Relaxed crystal structures

ThRe2Al2B (P4/mmm), relaxed in r2SCAN:
{"group": "P4/mmm", "cell": {"a": 4.269, "c": 5.555}, "sites": [["Th", "1a", 0, 0, 0], ["Re", "2e", 0, 0.5, 0.5], ["Al", "2h", 0.5, 0.5, 0.2369], ["B", "1b", 0, 0, 0.5]]}

ThOs2Al2B (P4/mmm), relaxed in r2SCAN:
{"group": "P4/mmm", "cell": {"a": 4.223, "c": 5.551}, "sites": [["Th", "1a", 0, 0, 0], ["Os", "2e", 0, 0.5, 0.5], ["Al", "2h", 0.5, 0.5, 0.2398], ["B", "1b", 0, 0, 0.5]]}

Mg2Rh5SiB2 (P4/mbm), relaxed in r2SCAN:
{"group": "P4/mbm", "cell": {"a": 9.26, "c": 2.883}, "sites": [["Mg", "4g", 0.1746, 0.6746, 0], ["Rh", "2c", 0, 0.5, 0.5], ["Rh", "8j", 0.072, 0.2093, 0.5], ["Si", "2a", 0, 0, 0], ["B", "4g", 0.3742, 0.8742, 0]]}

Tc2RuAl2B2 (Cmmm), relaxed in r2SCAN:
{"group": "Cmmm", "cell": {"a": 3.008, "b": 17.282, "c": 3.033}, "sites": [["Ru", "2a", 0, 0, 0], ["Tc", "4i", 0, 0.1789, 0], ["Al", "4j", 0, 0.4203, 0.5], ["B", "4j", 0, 0.2799, 0.5]]}
